Relaxed point defects in YHf2Ir2 (I4/mmm)

Each is one defect in a periodic cell, named by the atoms that it adds and removes. Nearby atoms may have rearranged, and its site needn't be the most stable one. Unless it was free, the lattice is the bulk crystal's, which may come from another functional.

One Y vacancy (Hf20Ir20Y9), relaxed in r2SCAN:
49
Lattice="-8.8964 4.4482 0 -6.6723 -6.6723 -5.4712 -11.1205 -6.6723 5.4712" pbc="T T T"
Ir -13.288 -4.522 -4.2
Ir -8.959 -4.381 -4.215
Hf -8.902 -6.673 -2.806
Hf -15.57 -4.454 -2.788
Hf -6.673 -4.444 -2.813
Hf -13.339 -2.227 -2.803
Hf -11.124 -8.895 -2.727
Hf -17.794 -6.676 -2.74
Hf -13.34 -6.682 -2.687
Hf -11.119 -4.451 -2.7
Hf -8.897 -2.223 -2.707
Hf -11.119 -0.007 -2.728
Ir -15.516 -11.065 -1.264
Ir -20.015 -6.681 -1.264
Ir -15.574 -6.645 -1.266
Ir -15.573 -2.215 -1.314
Ir -11.154 -2.227 -1.259
Ir -6.668 -2.246 -1.279
Ir -11.176 2.174 -1.253
Ir -11.076 -6.683 -1.244
Y -22.118 -8.925 0.004
Y -13.331 -8.901 0.038
Y -17.817 -8.831 -0.015
Y -8.877 -4.52 0.006
Y -17.812 -4.377 -0.006
Y -13.345 -4.448 0
Y -8.872 -0.066 0.015
Y -13.359 0.005 -0.038
Y -4.571 0.029 -0.004
Ir -15.613 -2.214 1.244
Ir -15.513 -11.071 1.253
Ir -20.021 -6.65 1.279
Ir -15.535 -6.669 1.259
Ir -11.116 -6.681 1.314
Ir -11.115 -2.252 1.266
Ir -6.674 -2.215 1.264
Ir -11.173 2.169 1.264
Hf -15.571 -8.889 2.728
Hf -17.793 -6.673 2.707
Hf -15.57 -4.445 2.7
Hf -13.349 -2.215 2.687
Hf -8.895 -2.22 2.74
Hf -15.565 -0.001 2.727
Hf -13.351 -6.67 2.803
Hf -20.016 -4.453 2.813
Hf -11.119 -4.442 2.788
Hf -17.787 -2.224 2.806
Ir -17.73 -4.516 4.215
Ir -13.401 -4.375 4.2

One Hf vacancy (Hf19Ir20Y10), relaxed in r2SCAN:
49
Lattice="-8.8964 4.4482 0 -6.6723 -6.6723 -5.4712 -11.1205 -6.6723 5.4712" pbc="T T T"
Ir -9.109 -4.406 -4.328
Ir -13.387 -4.364 -4.199
Hf -17.792 -6.623 -2.76
Hf -8.816 -6.504 -2.757
Hf -15.591 -4.389 -2.755
Hf -11.072 -8.814 -2.686
Hf -13.347 -6.614 -2.681
Hf -11.178 -4.386 -2.726
Hf -8.802 -2.351 -2.718
Hf -13.449 -2.081 -2.723
Hf -11.066 -0.061 -2.727
Ir -15.613 -11.121 -1.339
Ir -19.982 -6.639 -1.255
Ir -15.592 -6.636 -1.263
Ir -11.064 -6.602 -1.262
Ir -11.129 -2.214 -1.256
Ir -11.148 2.171 -1.27
Ir -15.582 -2.306 -1.185
Ir -6.673 -2.145 -1.161
Y -17.78 -9.018 -0.008
Y -13.407 -8.98 0.037
Y -22.237 -8.926 0.04
Y -17.72 -4.385 -0.019
Y -13.473 -4.358 -0.012
Y -8.761 -4.438 0.006
Y -8.801 -0.055 -0.001
Y -13.382 0.013 0.05
Y -4.452 -0.01 0.019
Ir -15.374 -11.137 1.155
Ir -19.976 -6.77 1.268
Ir -15.589 -6.775 1.269
Ir -11.124 -6.744 1.253
Ir -15.557 -2.222 1.333
Ir -11.134 -2.182 1.26
Ir -11.129 2.328 1.257
Ir -6.655 -2.173 1.351
Hf -11.135 -4.474 2.623
Hf -13.377 -6.767 2.705
Hf -17.778 -6.731 2.743
Hf -20.014 -4.505 2.727
Hf -15.575 -4.5 2.733
Hf -17.807 -2.255 2.738
Hf -8.92 -2.194 2.741
Hf -15.657 -9.065 2.753
Hf -13.326 -2.205 2.768
Hf -15.545 0.025 2.782
Ir -13.326 -4.497 4.121
Ir -17.8 -4.477 4.208
Y -11.139 -6.602 5.425

One Ir vacancy (Hf20Ir19Y10), relaxed in r2SCAN:
49
Lattice="-8.8964 4.4482 0 -6.6723 -6.6723 -5.4712 -11.1205 -6.6723 5.4712" pbc="T T T"
Ir -8.882 -4.459 -4.232
Ir -13.377 -4.419 -4.231
Hf -11.13 -8.877 -2.763
Hf -13.361 -6.654 -2.766
Hf -8.897 -6.657 -2.758
Hf -6.678 -4.466 -2.768
Hf -11.126 -4.439 -2.791
Hf -13.356 -2.226 -2.754
Hf -8.888 -2.232 -2.756
Hf -11.129 -0.012 -2.776
Hf -17.793 -6.659 -2.742
Hf -15.572 -4.418 -2.742
Ir -15.539 -11.149 -1.311
Ir -20.051 -6.685 -1.323
Ir -11.112 -6.654 -1.298
Ir -15.571 -6.632 -1.286
Ir -6.669 -2.261 -1.291
Ir -11.141 -2.231 -1.296
Ir -11.139 2.208 -1.28
Y -22.256 -8.896 -0.029
Y -17.86 -8.895 -0.021
Y -13.316 -8.926 -0.04
Y -17.884 -4.528 0.001
Y -13.253 -4.526 -0.002
Y -8.991 -4.369 -0.001
Y -8.925 0.017 0.006
Y -4.429 0.025 -0.033
Y -13.276 0.091 -0.012
Ir -15.576 -2.218 1.084
Ir -15.592 -11.158 1.24
Ir -20.014 -6.678 1.24
Ir -15.577 -6.681 1.242
Ir -11.135 -6.674 1.248
Ir -6.689 -2.204 1.24
Ir -11.112 -2.22 1.254
Ir -11.101 2.253 1.271
Hf -15.574 -4.421 2.62
Hf -17.774 -2.22 2.631
Hf -13.375 -2.22 2.621
Hf -15.575 -0.016 2.622
Hf -15.581 -8.914 2.691
Hf -17.79 -6.674 2.736
Hf -13.357 -6.679 2.729
Hf -20.023 -4.453 2.738
Hf -8.9 -2.218 2.745
Hf -11.128 -4.447 2.75
Ir -17.765 -4.417 4.158
Ir -13.387 -4.416 4.155
Y -19.985 -2.231 5.451
